Relaxed structures from a DFT study of these cases:
- rutile TiO2 with 1 Mg for Ti and 2 Ta for Ti in 16 formula units; lowest arrangement found, stress-free
- anatase TiO2 with 1 Mg for Ti and 2 Ta for Ti in 16 formula units; lowest arrangement found, stress-free
- α-PbO2-type TiO2 with 1 Mg for Ti and 2 Ta for Ti in 16 formula units; lowest arrangement found, stress-free

They can include metastable forms, forms that only their symmetry keeps from distorting, and reference structures, such as a clean host or a free molecule. Many lattices were held, and may come from another functional. Learned potentials proposed many of the starting structures, and made any amorphous part.

A crystal, started in the rutile structure (MgTa2Ti13O32), loosely relaxed in PBEsol with the lattice free:
{"group": "Cm", "cell": {"a": 11.857, "b": 13.057, "c": 8.823, "beta": 132.17}, "sites": [["Mg", "2a", 0.3765, 0, 0.5001], ["O", "2a", 0.0974, 0, 0.6964], ["O", "2a", 0.1093, 0.5, 0.7046], ["O", "2a", 0.1443, 0, 0.2964], ["O", "2a", 0.1563, 0.5, 0.3042], ["O", "2a", 0.3483, 0, 0.7039], ["O", "2a", 0.3522, 0.5, 0.6959], ["O", "2a", 0.4016, 0.5, 0.3039], ["O", "2a", 0.4054, 0, 0.2959], ["O", "4b", 0.0998, 0.2504, 0.1955], ["O", "4b", 0.1258, 0.4021, 0.9986], ["O", "4b", 0.127, 0.3471, 0.5005], ["O", "4b", 0.1273, 0.0979, 0.0015], ["O", "4b", 0.1276, 0.1529, 0.5005], ["O", "4b", 0.154, 0.2495, 0.8051], ["O", "4b", 0.3503, 0.2504, 0.1958], ["O", "4b", 0.3764, 0.4018, 0.9995], ["O", "4b", 0.3766, 0.3486, 0.4993], ["O", "4b", 0.3767, 0.1573, 0.4996], ["O", "4b", 0.3767, 0.0982, 0], ["O", "4b", 0.4042, 0.2505, 0.8049], ["Ta", "2a", 0.1244, 0.5, 0.5006], ["Ta", "2a", 0.1286, 0, 0.5007], ["Ti", "2a", 0.2417, 0.5, 0.9944], ["Ti", "2a", 0.2475, 0, 0.0062], ["Ti", "2a", 0.3757, 0.5, 0.4998], ["Ti", "2a", 0.4916, 0, 0.9933], ["Ti", "2a", 0.4986, 0.5, 0.0071], ["Ti", "4b", 0.1182, 0.2501, 0.993], ["Ti", "4b", 0.2506, 0.2483, 0.4916], ["Ti", "4b", 0.3696, 0.25, 0.9958], ["Ti", "4b", 0.4938, 0.2483, 0.4924]]}

A crystal, started in the rutile structure (MgTa2Ti13O32), loosely relaxed in PBEsol with the lattice free:
{"group": "Cm", "cell": {"a": 11.854, "b": 13.079, "c": 8.819, "beta": 132.22}, "sites": [["Mg", "2a", 0.2546, 0.5, 0.5041], ["O", "2a", 0.0238, 0.5, 0.3035], ["O", "2a", 0.0341, 0, 0.3035], ["O", "2a", 0.2239, 0.5, 0.7051], ["O", "2a", 0.2302, 0, 0.6976], ["O", "2a", 0.2815, 0.5, 0.2956], ["O", "2a", 0.2825, 0, 0.3052], ["O", "2a", 0.4767, 0, 0.6965], ["O", "2a", 0.4891, 0.5, 0.706], ["O", "4b", 0.0034, 0.0973, 0.9985], ["O", "4b", 0.0046, 0.1531, 0.5002], ["O", "4b", 0.0063, 0.3482, 0.5019], ["O", "4b", 0.0068, 0.4014, 0.0025], ["O", "4b", 0.0327, 0.251, 0.8066], ["O", "4b", 0.2271, 0.249, 0.1957], ["O", "4b", 0.2533, 0.0992, 0.0004], ["O", "4b", 0.2549, 0.1509, 0.5007], ["O", "4b", 0.2551, 0.4022, 0.0021], ["O", "4b", 0.2557, 0.3423, 0.502], ["O", "4b", 0.2829, 0.2499, 0.807], ["O", "4b", 0.4773, 0.2501, 0.1954], ["Ta", "2a", 0.0012, 0, 0.495], ["Ta", "2a", 0.384, 0, 0.0105], ["Ti", "2a", 0.0078, 0.5, 0.5066], ["Ti", "2a", 0.1204, 0, 0.9924], ["Ti", "2a", 0.135, 0.5, 0.0036], ["Ti", "2a", 0.2566, 0, 0.4927], ["Ti", "2a", 0.3711, 0.5, 0.9852], ["Ti", "4b", 0.1285, 0.2555, 0.5012], ["Ti", "4b", 0.248, 0.2515, 0.001], ["Ti", "4b", 0.3734, 0.2485, 0.501], ["Ti", "4b", 0.4986, 0.2518, 0.0011]]}

A crystal, started in the rutile structure (MgTa2Ti13O32), loosely relaxed in PBEsol with the lattice free:
{"group": "Cm", "cell": {"a": 11.853, "b": 13.076, "c": 8.82, "beta": 132.19}, "sites": [["Mg", "2a", 0.124, 0.5, 0.5041], ["O", "2a", 0.0924, 0.5, 0.7053], ["O", "2a", 0.0959, 0, 0.6979], ["O", "2a", 0.1506, 0, 0.3028], ["O", "2a", 0.1534, 0.5, 0.2993], ["O", "2a", 0.3464, 0, 0.6985], ["O", "2a", 0.357, 0.5, 0.7034], ["O", "2a", 0.3923, 0, 0.3041], ["O", "2a", 0.3971, 0.5, 0.303], ["O", "4b", 0.095, 0.2497, 0.196], ["O", "4b", 0.1212, 0.0992, 0.0006], ["O", "4b", 0.1226, 0.1521, 0.5008], ["O", "4b", 0.1227, 0.402, 0.0016], ["O", "4b", 0.1231, 0.3433, 0.5021], ["O", "4b", 0.1511, 0.2499, 0.8074], ["O", "4b", 0.3453, 0.25, 0.1958], ["O", "4b", 0.3713, 0.4029, 0.9992], ["O", "4b", 0.3726, 0.3475, 0.501], ["O", "4b", 0.3738, 0.1524, 0.5025], ["O", "4b", 0.3751, 0.0983, 0.0034], ["O", "4b", 0.4005, 0.2498, 0.8071], ["Ta", "2a", 0.1201, 0, 0.4932], ["Ta", "2a", 0.2513, 0, 0.0104], ["Ti", "2a", 0.0084, 0.5, 0.0141], ["Ti", "2a", 0.2398, 0.5, 0.9877], ["Ti", "2a", 0.3649, 0.5, 0.4963], ["Ti", "2a", 0.3793, 0, 0.5085], ["Ti", "2a", 0.4851, 0.5, 0.9842], ["Ti", "4b", 0.1164, 0.2518, 0.0016], ["Ti", "4b", 0.2466, 0.2558, 0.5014], ["Ti", "4b", 0.3668, 0.252, 0.0012], ["Ti", "4b", 0.4969, 0.2445, 0.5014]]}

A crystal, started in the rutile structure (MgTa2Ti13O32), loosely relaxed in PBEsol with the lattice free:
{"group": "Fmm2", "cell": {"a": 13.054, "b": 13.084, "c": 11.862}, "sites": [["Mg", "4a", 0, 0, 0.2474], ["O", "8c", 0, 0.0986, 0.6255], ["O", "8c", 0, 0.099, 0.8758], ["O", "8c", 0, 0.1004, 0.1169], ["O", "8c", 0, 0.1019, 0.3791], ["O", "8d", 0.152, 0, 0.9992], ["O", "8d", 0.1523, 0, 0.7495], ["O", "8d", 0.1533, 0, 0.5], ["O", "8d", 0.1565, 0, 0.2501], ["O", "16e", 0.0976, 0.2494, 0.2491], ["O", "16e", 0.0983, 0.2495, 0.4992], ["O", "16e", 0.2495, 0.1521, 0.8744], ["O", "16e", 0.2496, 0.1522, 0.1247], ["Ta", "4a", 0, 0, 0.4948], ["Ta", "4a", 0, 0, 0.7539], ["Ti", "4a", 0, 0, 0.0071], ["Ti", "8b", 0.25, 0.25, 0.2423], ["Ti", "8b", 0.25, 0.25, 0.4925], ["Ti", "8c", 0, 0.2428, 0.1171], ["Ti", "8c", 0, 0.2472, 0.3676], ["Ti", "8d", 0.2415, 0, 0.1239], ["Ti", "8d", 0.2477, 0, 0.3714]]}

A crystal, started in the rutile structure (MgTa2Ti13O32), relaxed in PBEsol with the lattice free:
{"group": "Cm", "cell": {"a": 11.856, "b": 13.078, "c": 8.82, "beta": 132.21}, "sites": [["Mg", "2a", 0.0008, 0.5, 0.0003], ["O", "2a", 0.0306, 0.5, 0.796], ["O", "2a", 0.031, 0, 0.8083], ["O", "2a", 0.2269, 0, 0.1992], ["O", "2a", 0.2341, 0.5, 0.203], ["O", "2a", 0.2687, 0, 0.8004], ["O", "2a", 0.2831, 0.5, 0.8043], ["O", "2a", 0.4723, 0, 0.2047], ["O", "2a", 0.4788, 0.5, 0.1987], ["O", "4b", 0.0028, 0.402, 0.5026], ["O", "4b", 0.0032, 0.3424, 0.0017], ["O", "4b", 0.0037, 0.0989, 0.5019], ["O", "4b", 0.0041, 0.1509, 0.003], ["O", "4b", 0.0309, 0.2496, 0.3077], ["O", "4b", 0.2254, 0.2501, 0.6967], ["O", "4b", 0.2501, 0.4012, 0.4996], ["O", "4b", 0.2528, 0.3469, 0.0015], ["O", "4b", 0.2543, 0.0973, 0.5048], ["O", "4b", 0.2545, 0.1518, 0.0029], ["O", "4b", 0.2809, 0.2491, 0.3078], ["O", "4b", 0.4752, 0.251, 0.6965], ["Ta", "2a", 0.2524, 0.5, 0.9963], ["Ta", "2a", 0.3764, 0.5, 0.5023], ["Ti", "2a", 0.0116, 0, 0.0124], ["Ti", "2a", 0.1149, 0.5, 0.4886], ["Ti", "2a", 0.1395, 0, 0.5214], ["Ti", "2a", 0.2592, 0, 0.0085], ["Ti", "2a", 0.3788, 0, 0.5087], ["Ti", "4b", 0.1218, 0.2486, 0.0021], ["Ti", "4b", 0.246, 0.2481, 0.5023], ["Ti", "4b", 0.3767, 0.2444, 0.0023], ["Ti", "4b", 0.4963, 0.248, 0.5019]]}

A crystal, started in the rutile structure (MgTa2Ti13O32), relaxed in r2SCAN+rVV10 with the lattice free:
{"group": "Cm", "cell": {"a": 11.887, "b": 13.052, "c": 8.818, "beta": 132.36}, "sites": [["Mg", "2a", 0.0004, 0.5, 0.0003], ["O", "2a", 0.0297, 0.5, 0.7966], ["O", "2a", 0.0304, 0, 0.8083], ["O", "2a", 0.2265, 0, 0.1995], ["O", "2a", 0.2328, 0.5, 0.2027], ["O", "2a", 0.2691, 0, 0.8006], ["O", "2a", 0.2819, 0.5, 0.8043], ["O", "2a", 0.4724, 0, 0.2044], ["O", "2a", 0.478, 0.5, 0.1992], ["O", "4b", 0.0024, 0.402, 0.5026], ["O", "4b", 0.0027, 0.3428, 0.0017], ["O", "4b", 0.0032, 0.0989, 0.502], ["O", "4b", 0.0033, 0.151, 0.0031], ["O", "4b", 0.0304, 0.2497, 0.308], ["O", "4b", 0.2246, 0.2501, 0.6966], ["O", "4b", 0.25, 0.4014, 0.4999], ["O", "4b", 0.2518, 0.347, 0.0016], ["O", "4b", 0.2537, 0.1517, 0.0029], ["O", "4b", 0.2538, 0.0974, 0.5045], ["O", "4b", 0.2804, 0.2492, 0.3081], ["O", "4b", 0.4745, 0.251, 0.6963], ["Ta", "2a", 0.2513, 0.5, 0.9961], ["Ta", "2a", 0.3765, 0.5, 0.502], ["Ti", "2a", 0.0112, 0, 0.0127], ["Ti", "2a", 0.1157, 0.5, 0.4886], ["Ti", "2a", 0.1394, 0, 0.5206], ["Ti", "2a", 0.259, 0, 0.0079], ["Ti", "2a", 0.3794, 0, 0.5083], ["Ti", "4b", 0, 0.252, 0.5017], ["Ti", "4b", 0.1229, 0.2488, 0.0021], ["Ti", "4b", 0.2498, 0.2479, 0.5025], ["Ti", "4b", 0.378, 0.2442, 0.0021]]}

A crystal, started in the rutile structure (MgTa2Ti13O32), relaxed in LDA with the lattice free:
{"group": "Cm", "cell": {"a": 11.767, "b": 12.963, "c": 8.745, "beta": 132.26}, "sites": [["Mg", "2a", 0.4995, 0, 0.9995], ["O", "2a", 0.0286, 0.5, 0.7955], ["O", "2a", 0.0305, 0, 0.8091], ["O", "2a", 0.2268, 0, 0.2004], ["O", "2a", 0.2322, 0.5, 0.2025], ["O", "2a", 0.2678, 0, 0.7999], ["O", "2a", 0.2825, 0.5, 0.8038], ["O", "2a", 0.4723, 0, 0.2049], ["O", "2a", 0.4784, 0.5, 0.2002], ["O", "4b", 0.0024, 0.4019, 0.503], ["O", "4b", 0.0028, 0.1509, 0.0034], ["O", "4b", 0.0028, 0.343, 0.0016], ["O", "4b", 0.0034, 0.0992, 0.5016], ["O", "4b", 0.0301, 0.2498, 0.3077], ["O", "4b", 0.2247, 0.2501, 0.697], ["O", "4b", 0.2495, 0.4011, 0.5002], ["O", "4b", 0.2517, 0.3467, 0.0015], ["O", "4b", 0.2533, 0.1515, 0.0032], ["O", "4b", 0.2535, 0.0976, 0.5042], ["O", "4b", 0.2801, 0.2492, 0.308], ["O", "4b", 0.4744, 0.2513, 0.6966], ["Ta", "2a", 0.2506, 0.5, 0.9952], ["Ta", "2a", 0.3768, 0.5, 0.5024], ["Ti", "2a", 0.0111, 0, 0.0128], ["Ti", "2a", 0.1161, 0.5, 0.4893], ["Ti", "2a", 0.1388, 0, 0.5186], ["Ti", "2a", 0.2588, 0, 0.0075], ["Ti", "2a", 0.3786, 0, 0.5065], ["Ti", "4b", 0.0016, 0.252, 0.502], ["Ti", "4b", 0.1234, 0.2485, 0.0025], ["Ti", "4b", 0.2514, 0.2479, 0.5028], ["Ti", "4b", 0.3783, 0.2443, 0.0026]]}

A crystal, started in the columbite structure (MgTa2Ti13O32), loosely relaxed in PBEsol with the lattice free:
{"group": "C2", "cell": {"a": 9.138, "b": 11.065, "c": 9.828, "beta": 90.03}, "sites": [["Mg", "2a", 0, 0.9196, 0], ["O", "4c", 0.1113, 0.4424, 0.3355], ["O", "4c", 0.1115, 0.5578, 0.0858], ["O", "4c", 0.1136, 0.0601, 0.5815], ["O", "4c", 0.1139, 0.9409, 0.3356], ["O", "4c", 0.1147, 0.4421, 0.8353], ["O", "4c", 0.1152, 0.0635, 0.0896], ["O", "4c", 0.1153, 0.5599, 0.5837], ["O", "4c", 0.1201, 0.9452, 0.8241], ["O", "4c", 0.1314, 0.1915, 0.8325], ["O", "4c", 0.1329, 0.6936, 0.8331], ["O", "4c", 0.1357, 0.8105, 0.5833], ["O", "4c", 0.1357, 0.3087, 0.5832], ["O", "4c", 0.1359, 0.1896, 0.3363], ["O", "4c", 0.1359, 0.3117, 0.0852], ["O", "4c", 0.1363, 0.6901, 0.3351], ["O", "4c", 0.1441, 0.806, 0.0897], ["Ta", "4c", 0.2471, 0.666, 0.002], ["Ti", "2a", 0, 0.413, 0], ["Ti", "2b", 0, 0.4095, 0.5], ["Ti", "2b", 0, 0.9121, 0.5], ["Ti", "4c", 0.0008, 0.5863, 0.7399], ["Ti", "4c", 0.0024, 0.0853, 0.2529], ["Ti", "4c", 0.245, 0.1646, 0.5003], ["Ti", "4c", 0.2451, 0.8431, 0.7478], ["Ti", "4c", 0.2477, 0.8398, 0.2481]]}

A crystal, started in the columbite structure (1 Mg, 32 O, 2 Ta and 13 Ti atoms), loosely relaxed in PBEsol with the lattice free:
48
Lattice="4.5732 5.5356 0.0053 4.5638 -5.5277 -0.0042 -0.0011 -0.0085 -9.8318" pbc="T T T"
O 3.321 -3.407 -9.422
O 3.528 -0.653 -9.41
O 8.092 -0.65 -9.438
O 3.331 2.1 -9.419
Ti 4.579 -4.524 -8.659
Ti 2.304 -1.807 -8.675
Ti 6.798 -1.783 -8.587
Ti 4.567 0.949 -8.634
O 5.801 -3.408 -7.801
O 1.058 -0.668 -7.788
O 5.599 -0.651 -7.791
O 5.788 2.11 -7.78
O 3.303 -2.11 -7.001
O 8.12 0.649 -6.998
O 3.52 0.653 -6.988
O 3.33 3.441 -6.983
Ti 4.62 4.553 -6.223
Ti 4.462 -0.927 -6.119
Ti 2.293 1.784 -6.148
Ta 6.837 1.787 -6.118
O 5.618 0.593 -5.374
O 5.755 -2.108 -5.349
O 1.041 0.645 -5.326
O 5.802 3.4 -5.315
O 3.47 -0.733 -4.56
O 8.108 -0.627 -4.553
O 3.241 2.151 -4.578
O 3.351 -3.446 -4.514
Ti 4.618 -4.597 -3.672
Ta 6.864 -1.826 -3.744
Mg 4.531 0.902 -3.663
Ti 2.263 -1.814 -3.594
O 5.811 -3.433 -2.854
O 1.026 -0.643 -2.859
O 5.616 -0.69 -2.817
O 5.896 2.171 -2.827
O 8.102 0.644 -2.072
O 3.351 3.401 -2.061
O 3.347 -2.102 -2.038
O 3.475 0.626 -1.944
Ti 6.818 1.81 -1.3
Ti 4.587 -0.947 -1.23
Ti 2.344 1.769 -1.2
Ti 4.543 4.595 -1.174
O 5.809 -2.073 -0.383
O 1.028 0.651 -0.4
O 5.612 0.676 -0.395
O 5.81 3.443 -0.4

A crystal, started in the columbite structure (1 Mg, 32 O, 2 Ta and 13 Ti atoms), loosely relaxed in PBEsol with the lattice free:
48
Lattice="4.5674 5.5286 0.0141 4.5658 -5.5272 0.0147 -0.031 0.0006 -9.8383" pbc="T T T"
O 3.305 -3.398 -9.431
O 8.073 -0.651 -9.405
O 3.304 2.113 -9.431
O 3.476 -0.628 -9.346
Ti 6.752 -1.826 -8.679
Ti 4.556 -4.53 -8.64
Ti 2.33 -1.811 -8.626
Ta 4.575 0.942 -8.602
O 5.782 -3.44 -7.752
O 1.04 -0.649 -7.785
O 5.583 -0.663 -7.749
O 5.805 2.116 -7.714
O 3.323 -2.1 -6.962
O 8.085 0.651 -6.958
O 3.305 3.383 -6.981
O 3.492 0.654 -6.933
Ti 4.531 -0.995 -6.079
Ti 2.259 1.814 -6.105
Ti 6.85 1.781 -6.064
Ta 4.552 4.547 -6.149
O 5.798 -2.118 -5.306
O 1.022 0.645 -5.302
O 5.594 0.661 -5.335
O 5.813 3.393 -5.3
O 3.329 -3.442 -4.506
O 3.502 -0.667 -4.506
O 8.071 -0.644 -4.496
O 3.317 2.092 -4.541
Ti 4.552 -4.562 -3.619
Ti 2.299 -1.803 -3.593
Ti 6.79 -1.778 -3.623
Ti 4.527 0.959 -3.647
O 5.631 -0.612 -2.966
O 1.017 -0.642 -2.855
O 5.783 -3.39 -2.84
O 5.782 2.112 -2.849
O 3.245 -2.165 -2.084
O 3.487 0.722 -2.09
O 3.315 3.444 -2.051
O 8.091 0.652 -2.025
Mg 4.572 -0.906 -1.253
Ti 6.87 1.859 -1.268
Ti 2.253 1.825 -1.239
Ti 4.553 4.545 -1.186
O 1.04 0.651 -0.407
O 5.662 0.693 -0.361
O 5.803 3.431 -0.357
O 5.869 -2.166 -0.348

A crystal, started in the columbite structure (1 Mg, 32 O, 2 Ta and 13 Ti atoms), loosely relaxed in PBEsol with the lattice free:
48
Lattice="4.5671 5.5292 0.0027 4.5708 -5.5323 0.0015 -0.0045 -0.0011 -9.8327" pbc="T T T"
O 3.318 -3.413 -9.421
O 8.06 -0.662 -9.421
O 3.51 -0.633 -9.426
O 3.319 2.168 -9.36
Ti 4.601 -4.614 -8.66
Ti 2.264 -1.785 -8.578
Ti 6.828 -1.809 -8.648
Ta 4.548 0.984 -8.607
O 5.789 -3.433 -7.771
O 1.034 -0.671 -7.759
O 5.591 -0.66 -7.759
O 5.826 2.128 -7.745
O 3.323 -2.115 -6.972
O 3.499 0.657 -6.956
O 3.308 3.429 -6.969
O 8.085 0.638 -6.947
Ti 2.193 1.821 -6.174
Ti 4.593 -1.013 -6.138
Ti 6.933 1.784 -6.11
Ti 4.502 4.55 -6.13
O 5.808 -2.113 -5.347
O 5.628 0.635 -5.33
O 1.038 0.665 -5.32
O 5.801 3.429 -5.287
O 3.321 -3.414 -4.516
O 3.531 -0.657 -4.525
O 8.084 -0.679 -4.528
O 3.313 2.121 -4.54
Ti 4.618 -4.539 -3.66
Ti 2.244 -1.788 -3.713
Ta 4.551 0.966 -3.653
Ti 6.904 -1.821 -3.628
O 5.774 -3.378 -2.965
O 5.627 -0.652 -2.867
O 1.056 -0.633 -2.855
O 5.833 2.144 -2.844
O 3.321 -2.116 -2.055
O 3.58 0.592 -2.07
O 8.096 0.684 -2.054
O 3.364 3.48 -2.102
Ti 4.548 -0.984 -1.259
Ti 6.939 1.827 -1.195
Mg 2.245 1.871 -1.236
Ti 4.603 4.591 -1.19
O 5.764 -2.043 -0.358
O 0.958 0.595 -0.353
O 5.631 0.677 -0.398
O 5.814 3.422 -0.373

A crystal, started in the columbite structure (MgTa2Ti13O32), relaxed in PBEsol with the lattice free:
{"group": "C2", "cell": {"a": 9.137, "b": 11.06, "c": 9.833, "beta": 90.29}, "sites": [["Mg", "2b", 0, 0.4145, 0.5], ["O", "4c", 0.1123, 0.0585, 0.4155], ["O", "4c", 0.1131, 0.94, 0.1646], ["O", "4c", 0.1132, 0.9407, 0.666], ["O", "4c", 0.1141, 0.059, 0.9154], ["O", "4c", 0.1145, 0.5588, 0.9192], ["O", "4c", 0.1146, 0.4392, 0.1646], ["O", "4c", 0.117, 0.4424, 0.6761], ["O", "4c", 0.1199, 0.563, 0.4151], ["O", "4c", 0.1336, 0.1915, 0.6659], ["O", "4c", 0.135, 0.6917, 0.6657], ["O", "4c", 0.1351, 0.3083, 0.9165], ["O", "4c", 0.1352, 0.8072, 0.9158], ["O", "4c", 0.1353, 0.1886, 0.1648], ["O", "4c", 0.1353, 0.8111, 0.4133], ["O", "4c", 0.1381, 0.6905, 0.1629], ["O", "4c", 0.1441, 0.3034, 0.4106], ["Ta", "4c", 0.0035, 0.5844, 0.2542], ["Ti", "2a", 0, 0.4075, 0], ["Ti", "2a", 0, 0.9073, 0], ["Ti", "2b", 0, 0.9117, 0.5], ["Ti", "4c", 0.0014, 0.0849, 0.7523], ["Ti", "4c", 0.237, 0.1679, 0.4988], ["Ti", "4c", 0.2466, 0.1627, 0.0031], ["Ti", "4c", 0.2495, 0.3354, 0.2553], ["Ti", "4c", 0.25, 0.8391, 0.2509]]}

A crystal, started in the columbite structure (MgTa2Ti13O32), loosely relaxed in r2SCAN+rVV10 with the lattice free:
{"group": "C2", "cell": {"a": 9.126, "b": 11.057, "c": 9.839, "beta": 90.28}, "sites": [["Mg", "2b", 0, 0.4146, 0.5], ["O", "4c", 0.1128, 0.058, 0.4152], ["O", "4c", 0.1136, 0.9404, 0.1645], ["O", "4c", 0.1137, 0.941, 0.6657], ["O", "4c", 0.1146, 0.0586, 0.9153], ["O", "4c", 0.1147, 0.5584, 0.9185], ["O", "4c", 0.1148, 0.4398, 0.1646], ["O", "4c", 0.1171, 0.4428, 0.6749], ["O", "4c", 0.12, 0.5622, 0.4151], ["O", "4c", 0.1333, 0.1918, 0.6659], ["O", "4c", 0.1347, 0.692, 0.6652], ["O", "4c", 0.1347, 0.308, 0.9163], ["O", "4c", 0.1349, 0.8068, 0.9154], ["O", "4c", 0.135, 0.8104, 0.4132], ["O", "4c", 0.1351, 0.189, 0.1647], ["O", "4c", 0.1376, 0.6908, 0.1629], ["O", "4c", 0.1431, 0.3033, 0.4107], ["Ta", "4c", 0.0036, 0.5847, 0.2548], ["Ti", "2a", 0, 0.4077, 0], ["Ti", "2a", 0, 0.9071, 0], ["Ti", "2b", 0, 0.9114, 0.5], ["Ti", "4c", 0.0013, 0.0849, 0.7524], ["Ti", "4c", 0.2369, 0.1678, 0.499], ["Ti", "4c", 0.2468, 0.1626, 0.0029], ["Ti", "4c", 0.2489, 0.3356, 0.2556], ["Ti", "4c", 0.2494, 0.3395, 0.749]]}

A crystal, started in the columbite structure (MgTa2Ti13O32), loosely relaxed in LDA with the lattice free:
{"group": "C2", "cell": {"a": 9.066, "b": 10.953, "c": 9.762, "beta": 90.31}, "sites": [["Mg", "2b", 0, 0.415, 0.5], ["O", "4c", 0.1121, 0.058, 0.4157], ["O", "4c", 0.1131, 0.9408, 0.6661], ["O", "4c", 0.1132, 0.9402, 0.1648], ["O", "4c", 0.1138, 0.0585, 0.9158], ["O", "4c", 0.1144, 0.5584, 0.9193], ["O", "4c", 0.1148, 0.4396, 0.1644], ["O", "4c", 0.1166, 0.4423, 0.6757], ["O", "4c", 0.1202, 0.5624, 0.4158], ["O", "4c", 0.1338, 0.1916, 0.6666], ["O", "4c", 0.1352, 0.3081, 0.9166], ["O", "4c", 0.1353, 0.1891, 0.1653], ["O", "4c", 0.1354, 0.807, 0.9154], ["O", "4c", 0.1354, 0.8103, 0.4133], ["O", "4c", 0.1357, 0.6923, 0.665], ["O", "4c", 0.1385, 0.691, 0.1626], ["O", "4c", 0.1431, 0.3037, 0.411], ["Ta", "4c", 0.0033, 0.5846, 0.2545], ["Ti", "2a", 0, 0.4084, 0], ["Ti", "2a", 0, 0.9081, 0], ["Ti", "2b", 0, 0.9121, 0.5], ["Ti", "4c", 0.0012, 0.084, 0.752], ["Ti", "4c", 0.2371, 0.1685, 0.4992], ["Ti", "4c", 0.2462, 0.1634, 0.0031], ["Ti", "4c", 0.2488, 0.3351, 0.2552], ["Ti", "4c", 0.2497, 0.3382, 0.7491]]}
